Relaxed point defects in Al2O3 (R-3c)

Each is one defect in a periodic cell, named by the atoms that it adds and removes. Nearby atoms may have rearranged, and its site needn't be the most stable one. Unless it was free, the lattice is the bulk crystal's, which may come from another functional.

Rh in place of one Al atom (Al31O48Rh), loosely relaxed in r2SCAN:
80
Lattice="-4.7591 -8.2431 0 -9.5183 0 0 -4.7591 -2.7477 -8.6635" pbc="T T T"
Al -14.276 -8.244 -8.429
Al -9.524 -8.223 -8.438
Al -11.875 -4.126 -8.437
Al -7.151 -4.14 -8.436
O -13.376 -9.612 -7.586
O -8.526 -9.512 -7.621
O -11.165 -8.359 -7.581
O -15.909 -8.338 -7.587
O -13.541 -6.782 -7.586
O -8.783 -6.748 -7.587
O -10.967 -5.505 -7.588
O -6.21 -5.493 -7.582
O -13.49 -4.346 -7.619
O -8.798 -4.234 -7.586
O -11.171 -2.635 -7.582
O -6.532 -2.631 -7.62
Al -11.892 -6.873 -6.743
Al -7.135 -6.866 -6.743
Al -9.52 -2.75 -6.742
Rh -4.754 -2.749 -6.675
Al -16.637 -9.598 -6.274
Al -11.923 -9.613 -6.274
Al -14.265 -5.523 -6.272
Al -9.516 -5.497 -6.265
O -14.998 -9.727 -5.415
O -12.63 -8.128 -5.416
O -7.866 -8.13 -5.415
O -15.198 -6.877 -5.415
O -10.438 -6.865 -5.416
O -12.62 -5.61 -5.413
O -7.87 -5.611 -5.417
O -10.241 -4.016 -5.416
O -8.059 -2.752 -5.414
O -10.307 -9.683 -5.346
O -5.497 -4.09 -5.345
O -12.745 -2.719 -5.346
Al -14.275 -8.244 -4.571
Al -9.507 -8.216 -4.56
Al -11.875 -4.145 -4.559
Al -7.166 -4.13 -4.557
Al -11.9 -6.877 -4.095
Al -7.131 -6.871 -4.096
Al -9.519 -2.743 -4.096
Al -4.756 -2.749 -4.051
O -6.214 -8.243 -3.25
O -8.786 -6.977 -3.254
O -11.164 -5.388 -3.255
O -8.6 -4.123 -3.254
O -8.788 -1.262 -3.251
O -10.976 -8.238 -3.242
O -13.547 -6.982 -3.249
O -6.412 -5.391 -3.242
O -3.83 -4.124 -3.242
O -11.159 -2.861 -3.241
O -6.41 -2.865 -3.241
O -4.029 -1.258 -3.242
Al -9.516 -5.497 -2.411
Al -4.754 -5.5 -2.409
Al -7.141 -1.376 -2.41
Al -2.375 -1.37 -2.409
Al -14.275 -8.245 -1.919
Al -9.521 -8.246 -1.926
Al -11.894 -4.119 -1.926
Al -7.135 -4.127 -1.927
O -12.624 -8.358 -1.082
O -7.875 -8.355 -1.103
O -10.243 -6.758 -1.092
O -5.485 -6.76 -1.082
O -12.812 -5.489 -1.102
O -8.061 -5.497 -1.091
O -10.243 -4.238 -1.092
O -5.485 -4.231 -1.087
O -7.86 -2.647 -1.103
O -3.109 -2.639 -1.088
O -10.44 -1.375 -1.081
O -5.677 -1.379 -1.087
Al -11.889 -6.861 -0.259
Al -7.147 -6.871 -0.258
Al -9.511 -2.759 -0.258
Al -4.756 -2.749 -0.24

Rh in place of one Al atom (Al31O48Rh, charge +2, atomic moments summing to 1.9 μB), loosely relaxed in r2SCAN:
80
Lattice="-4.7591 -8.2431 0 -9.5183 0 0 -4.7591 -2.7477 -8.6635" pbc="T T T"
Al -9.551 -8.199 -8.457
Al -7.163 -4.183 -8.46
Al -11.847 -4.116 -8.463
Al -14.27 -8.245 -8.434
O -13.343 -9.628 -7.59
O -8.597 -9.563 -7.596
O -15.925 -8.351 -7.592
O -11.172 -8.377 -7.57
O -13.541 -6.753 -7.592
O -8.794 -6.756 -7.589
O -10.975 -5.491 -7.589
O -6.193 -5.496 -7.578
O -13.52 -4.251 -7.592
O -8.787 -4.241 -7.59
O -6.429 -2.677 -7.614
O -11.177 -2.626 -7.577
Al -11.884 -6.858 -6.743
Al -7.151 -6.866 -6.745
Al -9.508 -2.767 -6.745
Rh -4.76 -2.745 -6.675
Al -16.564 -9.576 -6.263
Al -11.968 -9.563 -6.25
Al -14.275 -5.583 -6.253
Al -9.518 -5.496 -6.261
O -14.97 -9.73 -5.411
O -10.292 -9.716 -5.368
O -7.878 -8.153 -5.437
O -12.639 -8.107 -5.409
O -15.211 -6.895 -5.411
O -10.443 -6.866 -5.42
O -12.628 -5.593 -5.427
O -7.866 -5.617 -5.42
O -5.48 -4.064 -5.379
O -10.243 -4.006 -5.419
O -8.036 -2.75 -5.436
O -12.78 -2.706 -5.393
Al -9.5 -8.194 -4.551
Al -7.186 -4.133 -4.553
Al -14.275 -8.243 -4.549
Al -11.868 -4.159 -4.548
Al -11.899 -6.877 -4.086
Al -7.125 -6.868 -4.087
Al -9.523 -2.741 -4.086
Al -4.768 -2.75 -3.95
O -10.967 -8.25 -3.257
O -8.775 -6.981 -3.252
O -11.17 -5.393 -3.25
O -6.407 -5.376 -3.258
O -8.602 -4.116 -3.254
O -11.175 -2.862 -3.258
O -4.018 -1.258 -3.25
O -6.215 -8.247 -3.246
O -13.547 -6.981 -3.244
O -3.834 -4.132 -3.247
O -6.424 -2.86 -3.242
O -8.788 -1.262 -3.245
Al -9.515 -5.497 -2.421
Al -4.761 -5.508 -2.414
Al -7.147 -1.366 -2.413
Al -2.366 -1.374 -2.415
Al -14.275 -8.242 -1.92
Al -9.508 -8.242 -1.921
Al -11.898 -4.133 -1.921
Al -7.144 -4.115 -1.921
O -7.856 -8.363 -1.081
O -12.625 -8.344 -1.069
O -10.226 -6.761 -1.092
O -5.492 -6.761 -1.072
O -12.825 -5.503 -1.079
O -8.064 -5.484 -1.092
O -10.253 -4.251 -1.094
O -5.492 -4.229 -1.093
O -7.869 -2.628 -1.081
O -3.11 -2.648 -1.095
O -10.43 -1.382 -1.07
O -5.672 -1.373 -1.095
Al -11.858 -6.86 -0.283
Al -7.156 -6.847 -0.286
Al -9.525 -2.788 -0.288
Al -4.76 -2.749 -0.245

Rh in place of one Al atom (Al31O48Rh, charge +4, atomic moments summing to 3.7 μB), loosely relaxed in r2SCAN:
80
Lattice="-4.7591 -8.2431 0 -9.5183 0 0 -4.7591 -2.7477 -8.6635" pbc="T T T"
Al -9.566 -8.187 -8.472
Al -7.154 -4.198 -8.467
Al -11.824 -4.113 -8.466
Al -14.271 -8.244 -8.428
O -13.336 -9.628 -7.592
O -8.634 -9.598 -7.591
O -15.938 -8.361 -7.595
O -11.175 -8.374 -7.571
O -8.794 -6.761 -7.589
O -13.545 -6.743 -7.594
O -10.967 -5.485 -7.59
O -6.188 -5.495 -7.573
O -13.508 -4.208 -7.586
O -8.778 -4.238 -7.6
O -6.398 -2.677 -7.598
O -11.176 -2.618 -7.57
Al -7.157 -6.868 -6.746
Al -11.887 -6.846 -6.749
Al -9.498 -2.769 -6.747
Rh -4.756 -2.748 -6.669
Al -9.521 -5.504 -6.259
Al -16.55 -9.576 -6.249
Al -11.982 -9.544 -6.242
Al -14.292 -5.61 -6.245
O -14.96 -9.735 -5.41
O -10.298 -9.724 -5.381
O -7.887 -8.163 -5.441
O -12.648 -8.095 -5.406
O -15.223 -6.909 -5.41
O -10.452 -6.869 -5.418
O -12.64 -5.58 -5.443
O -7.869 -5.617 -5.425
O -5.469 -4.061 -5.389
O -10.237 -4.008 -5.417
O -8.023 -2.754 -5.448
O -12.78 -2.708 -5.395
Al -9.502 -8.19 -4.553
Al -11.866 -4.16 -4.554
Al -14.277 -8.241 -4.544
Al -7.189 -4.135 -4.55
Al -11.897 -6.883 -4.085
Al -7.12 -6.868 -4.083
Al -9.516 -2.743 -4.082
Al -4.764 -2.748 -3.927
O -10.964 -8.25 -3.257
O -8.772 -6.98 -3.256
O -6.406 -5.375 -3.261
O -8.598 -4.11 -3.253
O -3.827 -4.133 -3.253
O -11.173 -2.857 -3.266
O -6.207 -8.244 -3.24
O -13.545 -6.98 -3.238
O -11.17 -5.394 -3.248
O -6.422 -2.858 -3.246
O -8.783 -1.259 -3.239
O -4.011 -1.256 -3.245
Al -9.512 -5.491 -2.425
Al -4.767 -5.502 -2.423
Al -7.142 -1.367 -2.417
Al -2.36 -1.372 -2.418
Al -14.274 -8.247 -1.912
Al -9.509 -8.244 -1.92
Al -11.904 -4.143 -1.92
Al -7.145 -4.112 -1.921
O -7.853 -8.364 -1.079
O -12.627 -8.339 -1.054
O -10.221 -6.761 -1.091
O -5.506 -6.773 -1.061
O -12.837 -5.512 -1.074
O -8.072 -5.475 -1.094
O -10.263 -4.256 -1.099
O -5.494 -4.229 -1.101
O -3.112 -2.654 -1.095
O -7.872 -2.619 -1.072
O -10.425 -1.387 -1.06
O -5.672 -1.372 -1.099
Al -11.847 -6.854 -0.296
Al -7.175 -6.832 -0.292
Al -9.53 -2.802 -0.292
Al -4.766 -2.748 -0.251

Rh in place of one Al atom (Al31O48Rh, charge -2, atomic moments summing to 2 μB), loosely relaxed in r2SCAN:
80
Lattice="-4.7591 -8.2431 0 -9.5183 0 0 -4.7591 -2.7477 -8.6635" pbc="T T T"
Al -14.275 -8.244 -8.422
Al -9.517 -8.225 -8.43
Al -11.877 -4.131 -8.431
Al -7.152 -4.133 -8.43
O -8.42 -9.368 -7.666
O -13.416 -4.511 -7.667
O -6.711 -2.611 -7.667
O -13.422 -9.587 -7.581
O -11.162 -8.353 -7.585
O -15.863 -8.311 -7.581
O -13.538 -6.834 -7.581
O -8.774 -6.727 -7.589
O -10.955 -5.523 -7.588
O -6.218 -5.494 -7.584
O -8.818 -4.237 -7.589
O -11.167 -2.641 -7.584
Rh -4.757 -2.749 -6.831
Al -11.911 -6.882 -6.742
Al -7.118 -6.88 -6.742
Al -9.517 -2.73 -6.742
Al -16.699 -9.635 -6.271
Al -11.858 -9.648 -6.271
Al -9.516 -5.496 -6.266
Al -14.268 -5.449 -6.271
O -14.999 -9.729 -5.411
O -12.629 -8.132 -5.411
O -7.868 -8.12 -5.406
O -15.197 -6.875 -5.411
O -10.437 -6.858 -5.411
O -12.611 -5.615 -5.406
O -7.875 -5.615 -5.411
O -10.236 -4.018 -5.411
O -8.069 -2.758 -5.406
O -10.37 -9.623 -5.234
O -5.517 -4.175 -5.235
O -12.66 -2.694 -5.235
Al -14.276 -8.244 -4.587
Al -9.518 -8.222 -4.551
Al -11.876 -4.134 -4.551
Al -7.155 -4.135 -4.552
Al -4.756 -2.75 -4.195
Al -11.903 -6.876 -4.098
Al -7.128 -6.875 -4.098
Al -9.516 -2.74 -4.098
O -8.793 -6.969 -3.263
O -11.154 -5.385 -3.263
O -8.601 -4.134 -3.263
O -10.998 -8.203 -3.191
O -6.211 -8.249 -3.249
O -13.551 -6.982 -3.249
O -6.432 -5.426 -3.191
O -3.82 -4.113 -3.236
O -11.118 -2.86 -3.19
O -6.406 -2.878 -3.236
O -8.785 -1.257 -3.25
O -4.044 -1.255 -3.236
Al -9.516 -5.497 -2.408
Al -4.743 -5.487 -2.416
Al -7.135 -1.392 -2.416
Al -2.392 -1.368 -2.416
Al -9.536 -8.251 -1.94
Al -14.275 -8.244 -1.9
Al -11.892 -4.102 -1.939
Al -7.121 -4.137 -1.939
O -12.623 -8.359 -1.072
O -7.898 -8.351 -1.149
O -10.243 -6.754 -1.096
O -5.485 -6.757 -1.072
O -12.796 -5.471 -1.149
O -8.064 -5.498 -1.096
O -10.24 -4.24 -1.096
O -5.479 -4.235 -1.08
O -7.855 -2.669 -1.149
O -3.111 -2.632 -1.08
O -10.441 -1.375 -1.073
O -5.681 -1.381 -1.081
Al -7.177 -6.883 -0.255
Al -11.886 -6.829 -0.254
Al -9.486 -2.778 -0.255
Al -4.757 -2.749 -0.237

Rh in place of one Al atom (Al31O48Rh, charge -4), loosely relaxed in r2SCAN:
80
Lattice="-4.7591 -8.2431 0 -9.5183 0 0 -4.7591 -2.7477 -8.6635" pbc="T T T"
Al -14.297 -8.17 -8.426
Al -9.519 -8.22 -8.394
Al -11.771 -4.111 -8.428
Al -7.074 -4.125 -8.392
O -13.451 -9.51 -7.591
O -8.458 -9.418 -7.628
O -15.872 -8.332 -7.585
O -11.178 -8.279 -7.573
O -13.556 -6.748 -7.589
O -8.762 -6.748 -7.581
O -6.326 -5.664 -7.634
O -10.85 -5.543 -7.615
O -8.767 -4.214 -7.589
Rh -4.92 -3.255 -7.582
O -11.102 -2.598 -7.605
O -6.759 -2.471 -7.612
O -12.949 -4.475 -7.248
Al -7.132 -6.939 -6.719
Al -11.914 -6.808 -6.727
Al -9.487 -2.688 -6.744
Al -16.743 -9.68 -6.268
Al -9.492 -5.49 -6.283
Al -14.26 -5.413 -6.25
Al -11.839 -9.584 -6.228
O -15.016 -9.725 -5.412
O -12.631 -8.126 -5.401
O -7.886 -8.116 -5.431
O -15.193 -6.856 -5.406
O -10.417 -6.848 -5.412
O -7.88 -5.601 -5.395
O -10.236 -4.021 -5.441
O -8.067 -2.748 -5.424
O -10.313 -9.648 -5.311
O -12.598 -5.671 -5.319
O -5.524 -4.114 -5.261
O -12.735 -2.703 -5.282
Al -9.526 -8.232 -4.575
Al -11.9 -4.121 -4.595
Al -7.148 -4.115 -4.552
Al -14.288 -8.232 -4.438
Al -4.76 -2.741 -4.283
Al -11.915 -6.869 -4.073
Al -7.133 -6.855 -4.106
Al -9.526 -2.727 -4.117
O -6.294 -8.234 -3.336
O -13.538 -6.952 -3.256
O -8.791 -6.949 -3.258
O -8.603 -4.109 -3.259
O -3.841 -4.12 -3.252
O -11.163 -2.909 -3.288
O -8.746 -1.297 -3.313
O -4.053 -1.24 -3.263
O -10.964 -8.203 -3.228
O -11.144 -5.386 -3.249
O -6.443 -5.392 -3.197
O -6.413 -2.848 -3.237
Al -2.388 -1.357 -2.506
Al -7.161 -1.347 -2.451
Al -9.518 -5.474 -2.406
Al -4.744 -5.518 -2.428
Al -11.903 -4.093 -1.966
Al -9.509 -8.238 -1.947
Al -7.114 -4.082 -1.932
O -10.517 -1.549 -1.375
Al -14.271 -8.322 -1.199
O -12.467 -8.299 -1.14
O -7.87 -8.325 -1.135
O -10.222 -6.731 -1.105
O -5.531 -6.686 -1.069
O -12.798 -5.465 -1.127
O -8.065 -5.441 -1.094
O -10.24 -4.224 -1.105
O -5.473 -4.218 -1.088
O -7.857 -2.603 -1.089
O -3.132 -2.633 -1.123
O -5.634 -1.378 -1.086
Al -11.857 -6.794 -0.215
Al -7.23 -6.816 -0.229
Al -4.707 -2.755 -0.248
Al -9.553 -2.679 -0.213

Rh in place of one Al atom (Al31O48Rh, charge -3, atomic moments summing to 1 μB), loosely relaxed in r2SCAN:
80
Lattice="-4.7591 -8.2431 0 -9.5183 0 0 -4.7591 -2.7477 -8.6635" pbc="T T T"
Al -14.308 -8.217 -8.423
Al -9.522 -8.213 -8.412
Al -11.807 -4.12 -8.436
Al -7.123 -4.091 -8.434
Rh -4.861 -2.983 -7.651
O -13.478 -9.537 -7.58
O -8.459 -9.398 -7.627
O -15.896 -8.303 -7.585
O -11.171 -8.31 -7.572
O -13.547 -6.847 -7.566
O -8.746 -6.727 -7.582
O -10.895 -5.529 -7.59
O -6.19 -5.49 -7.572
O -8.791 -4.22 -7.582
O -11.148 -2.623 -7.582
O -6.826 -2.502 -7.599
O -13.206 -4.616 -7.518
Al -7.104 -6.875 -6.722
Al -11.911 -6.85 -6.728
Al -9.505 -2.7 -6.731
Al -16.743 -9.664 -6.256
Al -9.5 -5.487 -6.267
Al -11.835 -9.606 -6.218
Al -14.25 -5.434 -6.21
O -15.022 -9.717 -5.389
O -12.623 -8.131 -5.378
O -7.859 -8.108 -5.404
O -15.184 -6.863 -5.388
O -10.421 -6.849 -5.407
O -12.595 -5.639 -5.357
O -7.864 -5.6 -5.408
O -10.233 -4.016 -5.419
O -8.078 -2.734 -5.391
O -10.308 -9.64 -5.3
O -5.516 -4.116 -5.288
O -12.718 -2.731 -5.302
Al -9.515 -8.232 -4.567
Al -11.885 -4.115 -4.562
Al -7.136 -4.114 -4.56
Al -14.277 -8.241 -4.487
Al -4.752 -2.742 -4.303
Al -11.902 -6.87 -4.073
Al -7.122 -6.867 -4.084
Al -9.518 -2.729 -4.094
O -8.782 -6.957 -3.254
O -8.6 -4.118 -3.258
O -6.403 -2.853 -3.253
O -4.03 -1.249 -3.257
O -10.96 -8.206 -3.221
O -6.227 -8.233 -3.24
O -13.541 -6.971 -3.224
O -11.147 -5.384 -3.246
O -6.433 -5.391 -3.212
O -3.828 -4.116 -3.248
O -11.146 -2.89 -3.244
O -8.778 -1.266 -3.241
Al -2.386 -1.38 -2.456
Al -9.511 -5.482 -2.403
Al -4.747 -5.486 -2.422
Al -7.129 -1.367 -2.44
Al -9.514 -8.243 -1.945
Al -11.896 -4.098 -1.941
Al -7.11 -4.105 -1.946
Al -14.284 -8.265 -1.597
O -10.497 -1.531 -1.218
O -12.493 -8.33 -1.135
O -7.873 -8.338 -1.135
O -10.234 -6.741 -1.098
O -5.545 -6.661 -1.1
O -12.803 -5.468 -1.126
O -8.07 -5.459 -1.102
O -10.241 -4.233 -1.085
O -5.475 -4.204 -1.082
O -7.841 -2.636 -1.131
O -3.122 -2.638 -1.086
O -5.639 -1.38 -1.082
Al -11.877 -6.815 -0.227
Al -7.221 -6.82 -0.228
Al -9.463 -2.759 -0.21
Al -4.726 -2.747 -0.235

Rh in place of one Al atom (Al31O48Rh, charge -1, atomic moments summing to 1 μB), loosely relaxed in r2SCAN:
80
Lattice="-4.7591 -8.2431 0 -9.5183 0 0 -4.7591 -2.7477 -8.6635" pbc="T T T"
Al -14.287 -8.235 -8.425
Al -9.525 -8.235 -8.432
Al -11.875 -4.128 -8.436
Al -7.165 -4.128 -8.434
O -6.685 -2.611 -7.659
O -13.426 -9.58 -7.58
O -8.49 -9.479 -7.64
O -11.17 -8.353 -7.589
O -15.903 -8.33 -7.584
O -13.542 -6.789 -7.585
O -8.784 -6.746 -7.587
O -10.969 -5.514 -7.589
O -6.218 -5.491 -7.585
O -13.468 -4.388 -7.646
O -8.821 -4.241 -7.588
O -11.174 -2.643 -7.576
Al -11.9 -6.878 -6.743
Al -7.13 -6.874 -6.744
Rh -4.747 -2.756 -6.732
Al -9.52 -2.737 -6.74
Al -11.9 -9.633 -6.292
Al -14.262 -5.497 -6.276
Al -9.515 -5.495 -6.265
Al -16.667 -9.631 -6.25
O -14.989 -9.727 -5.408
O -12.625 -8.132 -5.417
O -7.867 -8.123 -5.414
O -15.193 -6.876 -5.417
O -10.437 -6.863 -5.417
O -12.613 -5.607 -5.41
O -7.867 -5.611 -5.417
O -10.228 -4.021 -5.406
O -8.061 -2.752 -5.409
O -10.308 -9.664 -5.344
O -5.493 -4.114 -5.322
O -12.645 -2.686 -5.205
Al -14.272 -8.245 -4.579
Al -9.512 -8.224 -4.565
Al -7.149 -4.127 -4.563
Al -11.858 -4.14 -4.54
Al -11.901 -6.876 -4.1
Al -7.129 -6.873 -4.1
Al -4.722 -2.752 -4.119
Al -9.512 -2.742 -4.092
O -6.211 -8.247 -3.253
O -8.79 -6.971 -3.265
O -11.157 -5.392 -3.255
O -8.591 -4.129 -3.256
O -6.395 -2.868 -3.252
O -10.985 -8.231 -3.236
O -13.545 -6.983 -3.249
O -6.413 -5.403 -3.23
O -3.822 -4.128 -3.228
O -11.113 -2.869 -3.18
O -8.783 -1.259 -3.248
O -4.043 -1.252 -3.238
Al -9.513 -5.498 -2.408
Al -4.747 -5.497 -2.408
Al -7.135 -1.387 -2.417
Al -2.384 -1.371 -2.414
Al -14.276 -8.244 -1.911
Al -9.534 -8.248 -1.94
Al -11.891 -4.112 -1.921
Al -7.127 -4.132 -1.938
O -12.62 -8.359 -1.081
O -7.898 -8.355 -1.144
O -10.252 -6.759 -1.099
O -5.491 -6.759 -1.08
O -12.807 -5.483 -1.114
O -8.064 -5.497 -1.098
O -10.241 -4.24 -1.082
O -5.485 -4.235 -1.084
O -7.858 -2.656 -1.125
O -3.113 -2.636 -1.079
O -10.444 -1.367 -1.073
O -5.684 -1.381 -1.086
Al -7.178 -6.884 -0.263
Al -9.504 -2.756 -0.257
Al -11.891 -6.85 -0.248
Al -4.761 -2.752 -0.239

Rh in place of one Al atom (Al31O48Rh, charge +1, atomic moments summing to 1 μB), loosely relaxed in r2SCAN:
80
Lattice="-4.7591 -8.2431 0 -9.5183 0 0 -4.7591 -2.7477 -8.6635" pbc="T T T"
Al -7.149 -4.162 -8.452
Al -11.852 -4.119 -8.451
Al -14.27 -8.244 -8.435
Al -9.529 -8.211 -8.448
O -13.352 -9.618 -7.59
O -8.554 -9.54 -7.617
O -11.162 -8.368 -7.578
O -15.913 -8.343 -7.591
O -13.535 -6.768 -7.592
O -8.782 -6.75 -7.591
O -10.962 -5.498 -7.592
O -6.197 -5.493 -7.581
O -13.487 -4.301 -7.611
O -8.785 -4.236 -7.591
O -6.471 -2.655 -7.614
O -11.167 -2.628 -7.582
Al -11.881 -6.863 -6.747
Al -7.138 -6.863 -6.746
Al -9.51 -2.758 -6.748
Rh -4.753 -2.752 -6.697
Al -16.6 -9.58 -6.273
Al -11.943 -9.584 -6.262
Al -14.265 -5.552 -6.269
Al -9.511 -5.495 -6.266
O -14.983 -9.728 -5.418
O -10.289 -9.701 -5.366
O -12.629 -8.117 -5.415
O -7.864 -8.136 -5.425
O -15.197 -6.882 -5.416
O -10.434 -6.865 -5.421
O -12.62 -5.602 -5.425
O -7.862 -5.609 -5.421
O -5.478 -4.065 -5.368
O -10.238 -4.009 -5.422
O -12.77 -2.718 -5.381
O -8.044 -2.749 -5.429
Al -14.271 -8.242 -4.563
Al -9.496 -8.205 -4.56
Al -11.869 -4.152 -4.56
Al -7.171 -4.128 -4.558
Al -11.894 -6.876 -4.094
Al -7.123 -6.867 -4.095
Al -9.518 -2.741 -4.095
Al -4.758 -2.746 -3.992
O -10.965 -8.244 -3.255
O -6.208 -8.242 -3.251
O -13.541 -6.981 -3.25
O -8.775 -6.977 -3.255
O -11.163 -5.389 -3.256
O -6.404 -5.379 -3.255
O -8.596 -4.117 -3.257
O -11.166 -2.861 -3.258
O -8.784 -1.262 -3.253
O -3.828 -4.127 -3.248
O -6.413 -2.86 -3.244
O -4.018 -1.256 -3.247
Al -9.511 -5.495 -2.418
Al -4.753 -5.505 -2.413
Al -7.14 -1.367 -2.413
Al -2.363 -1.37 -2.415
Al -14.271 -8.243 -1.924
Al -9.509 -8.24 -1.925
Al -11.89 -4.125 -1.927
Al -7.134 -4.119 -1.926
O -12.617 -8.353 -1.084
O -7.858 -8.358 -1.091
O -10.233 -6.758 -1.094
O -5.486 -6.759 -1.08
O -12.814 -5.494 -1.096
O -8.058 -5.488 -1.094
O -10.243 -4.241 -1.095
O -5.483 -4.231 -1.092
O -7.859 -2.636 -1.094
O -3.103 -2.642 -1.094
O -10.43 -1.38 -1.083
O -5.668 -1.374 -1.094
Al -11.876 -6.862 -0.272
Al -7.148 -6.855 -0.274
Al -9.511 -2.769 -0.273
Al -4.752 -2.748 -0.246

Rh in place of one Al atom (Al31O48Rh, charge +3, atomic moments summing to 2.8 μB), loosely relaxed in r2SCAN:
80
Lattice="-4.7591 -8.2431 0 -9.5183 0 0 -4.7591 -2.7477 -8.6635" pbc="T T T"
Al -9.563 -8.186 -8.473
Al -7.162 -4.193 -8.472
Al -11.823 -4.112 -8.469
Al -14.274 -8.243 -8.436
O -13.341 -9.628 -7.591
O -8.632 -9.598 -7.59
O -15.937 -8.359 -7.592
O -11.176 -8.376 -7.575
O -8.797 -6.762 -7.592
O -13.544 -6.743 -7.592
O -10.97 -5.487 -7.591
O -6.191 -5.493 -7.574
O -13.51 -4.211 -7.586
O -8.779 -4.242 -7.592
O -6.399 -2.676 -7.595
O -11.179 -2.616 -7.575
Al -7.162 -6.869 -6.744
Al -11.883 -6.849 -6.744
Al -9.502 -2.772 -6.745
Rh -4.754 -2.748 -6.666
Al -9.517 -5.498 -6.258
Al -16.543 -9.572 -6.249
Al -11.986 -9.544 -6.245
Al -14.292 -5.61 -6.246
O -14.957 -9.734 -5.408
O -10.3 -9.723 -5.382
O -7.887 -8.164 -5.445
O -12.645 -8.093 -5.407
O -15.221 -6.908 -5.408
O -10.447 -6.867 -5.419
O -12.639 -5.577 -5.443
O -7.865 -5.62 -5.419
O -5.469 -4.062 -5.387
O -10.237 -4.004 -5.421
O -8.021 -2.753 -5.447
O -12.776 -2.707 -5.394
Al -14.275 -8.244 -4.542
Al -9.499 -8.19 -4.547
Al -11.857 -4.164 -4.546
Al -7.193 -4.138 -4.546
Al -11.898 -6.882 -4.081
Al -7.125 -6.868 -4.08
Al -9.525 -2.741 -4.08
Al -4.764 -2.75 -3.922
O -10.968 -8.253 -3.257
O -8.774 -6.983 -3.252
O -11.173 -5.397 -3.251
O -6.406 -5.376 -3.258
O -8.602 -4.112 -3.252
O -3.832 -4.136 -3.253
O -11.176 -2.864 -3.258
O -4.018 -1.256 -3.252
O -6.214 -8.249 -3.242
O -13.549 -6.981 -3.242
O -6.424 -2.861 -3.247
O -8.785 -1.261 -3.242
Al -9.516 -5.497 -2.426
Al -4.761 -5.506 -2.422
Al -7.144 -1.369 -2.419
Al -2.367 -1.376 -2.421
Al -14.277 -8.244 -1.921
Al -9.504 -8.239 -1.92
Al -11.898 -4.136 -1.92
Al -7.148 -4.111 -1.92
O -7.85 -8.365 -1.075
O -12.627 -8.337 -1.057
O -10.219 -6.76 -1.094
O -5.502 -6.77 -1.059
O -12.832 -5.508 -1.076
O -8.069 -5.474 -1.094
O -10.259 -4.257 -1.094
O -5.493 -4.227 -1.1
O -7.869 -2.618 -1.073
O -3.109 -2.649 -1.1
O -10.421 -1.383 -1.06
O -5.668 -1.371 -1.099
Al -11.843 -6.853 -0.299
Al -7.176 -6.834 -0.298
Al -9.528 -2.802 -0.296
Al -4.757 -2.748 -0.248
